Relaxed surfaces of Cu2ZnGeTeSe3 (Cm)

Miller indices refer to the conventional cell with roughly a = 8.0 Å, b = 8.0 Å, c = 7.0 Å, beta = 124.8°. A slab's termination, or an adsorbate's site, needn't be the most stable one. Unless it was free, the lattice is the bulk crystal's, which may come from another functional.

A (001) slab (6 Cu, 3 Ge, 9 Se, 3 Te and 3 Zn atoms), relaxed in r2SCAN+rVV10 with the first 13 atoms held:
24
Lattice="5.6663 0 0 -0.0476 5.6661 0 0 0 31.2476" pbc="T T F"
Te -0.042 5.661 11.407
Cu 1.459 1.531 12.793
Cu 4.1 4.194 12.793
Se 2.837 0.061 14.075
Se 5.582 2.828 14.075
Ge 4.262 1.393 15.522
Zn 1.3 4.33 15.49
Se 5.623 0.043 16.98
Te 2.787 2.855 17.07
Cu 1.263 1.388 18.455
Cu 4.241 4.391 18.455
Se 2.745 0.023 19.738
Se 5.619 2.921 19.738
Cu 1.426 1.363 8.208
Se 5.59 3.004 8.363
Se 2.908 5.415 8.364
Zn 4.192 1.448 9.762
Ge 1.43 4.194 9.851
Se 2.797 2.829 11.307
Zn 4.167 1.48 21.203
Ge 1.378 4.253 21.182
Se 2.952 3.129 22.612
Te 5.44 5.496 22.851
Cu 1.464 1.534 22.969

A (001) slab (6 Cu, 3 Ge, 9 Se, 3 Te and 3 Zn atoms), relaxed in r2SCAN+rVV10 with the first 8 atoms held:
24
Lattice="5.6663 0 0 -0.0476 5.6661 0 0 0 29.7894" pbc="T T F"
Se 5.623 0.043 12.793
Te 2.787 2.855 12.882
Cu 1.263 1.388 14.267
Cu 4.241 4.391 14.267
Se 2.745 0.023 15.55
Se 5.619 2.921 15.55
Zn 4.129 1.524 16.965
Ge 1.377 4.253 16.997
Te 0.465 5.158 7.18
Se 2.305 3.333 7.283
Cu 1.456 1.475 8.517
Cu 4.156 4.197 8.517
Se 2.895 0.077 9.878
Se 5.566 2.771 9.878
Ge 4.258 1.397 11.345
Zn 1.305 4.325 11.256
Se 2.742 2.899 18.45
Te 5.612 0.054 18.551
Cu 1.466 1.546 19.948
Cu 4.085 4.187 19.948
Se 2.881 0.097 21.253
Se 5.545 2.784 21.253
Zn 0.593 5.031 21.917
Ge 4.619 1.038 22.775

A (20-1) slab (6 Cu, 3 Ge, 9 Se, 3 Te and 3 Zn atoms), relaxed in r2SCAN+rVV10 with the first 8 atoms held:
24
Lattice="6.9271 0 0 -2.3311 6.5231 0 0 0 24.4124" pbc="T T F"
Te 5.772 0.814 11.193
Cu 1.195 1.745 11.153
Se 1.069 4.127 11.163
Cu 3.355 4.81 11.153
Zn -0.16 4.993 13.111
Se 2.19 0.954 13.176
Se 4.435 4.14 13.176
Ge 4.495 1.714 13.259
Se 5.486 1.015 6.814
Te 1.17 4.056 7.101
Cu 0.583 1.59 7.715
Cu 3.294 5.439 7.715
Zn 4.59 1.647 8.927
Se 2.223 0.838 9.19
Se 4.555 4.147 9.19
Ge -0.061 4.923 9.178
Se 5.666 0.888 15.212
Cu 1.061 1.604 15.212
Te 1.054 4.138 15.235
Cu 3.443 4.984 15.212
Zn 4.058 2.021 16.719
Se 2.005 0.92 17.288
Se 4.404 4.325 17.288
Ge -0.128 4.971 17.504

A (021) slab (8 Cu, 4 Ge, 12 Se, 4 Te and 4 Zn atoms), relaxed in r2SCAN+rVV10 with the first 16 atoms held:
32
Lattice="6.9271 0 0 -0.0452 8.0468 0 0 0 24.9755" pbc="T T F"
Zn 4.492 1.962 10.412
Cu 1.195 4.027 10.392
Ge 4.495 6.133 10.431
Cu 1.08 0.003 10.588
Se 2.19 6.047 11.191
Se 5.721 0.01 11.271
Se 2.16 2.023 11.266
Te 5.772 4.064 11.322
Ge 2.219 2.097 13.692
Zn 2.171 5.973 13.674
Cu 5.802 8.038 13.653
Cu 5.686 4.014 13.849
Se 6.842 2.01 14.452
Se 3.401 4.02 14.532
Se 6.766 6.033 14.527
Te 3.496 0.027 14.584
Ge 6.725 2.167 6.663
Cu 3.531 0.083 7.715
Cu 3.326 4.012 7.816
Zn 6.841 5.983 7.803
Te 1.086 0.178 7.976
Se 4.596 2.094 7.961
Se 1.04 3.933 7.963
Se 4.438 6.047 7.984
Zn 6.783 1.937 16.987
Cu 3.491 3.982 16.96
Ge 6.798 6.083 16.974
Cu 3.326 8.019 17.136
Se 4.469 1.978 17.662
Se 4.519 6.014 17.69
Se 1.004 7.993 17.831
Te 1.113 4.041 17.997

A (100) slab (8 Cu, 4 Ge, 12 Se, 4 Te and 4 Zn atoms), relaxed in r2SCAN+rVV10 with the first 16 atoms held:
32
Lattice="6.9239 0 0 0 7.9796 0 0 0 25.0399" pbc="T T F"
Cu 2.314 2.115 10.42
Cu 2.314 5.865 10.42
Zn 5.636 0 10.455
Ge 5.747 3.99 10.557
Te 1.209 0 11.258
Se 4.521 2.041 11.329
Se 1.119 3.99 11.285
Se 4.521 5.939 11.329
Cu 4.629 1.875 13.711
Zn 1.027 3.99 13.745
Cu 4.629 6.105 13.711
Ge 1.138 0 13.847
Te 3.525 3.99 14.548
Se 3.434 0 14.575
Se 6.837 1.949 14.619
Se 6.837 6.031 14.619
Ge 3.442 0 6.715
Cu 0.002 1.81 7.766
Zn 3.229 3.99 7.809
Cu 0.002 6.17 7.766
Te 5.79 3.99 7.9
Se 5.555 0 8.012
Se 2.271 1.852 8.002
Se 2.271 6.128 8.002
Zn 3.415 0 17.122
Cu 6.917 2.134 17.068
Cu 6.917 5.846 17.068
Ge 3.433 3.99 17.167
Se 2.253 2.057 17.949
Se 5.713 3.99 17.943
Se 2.253 5.922 17.949
Te 5.855 0 18.019
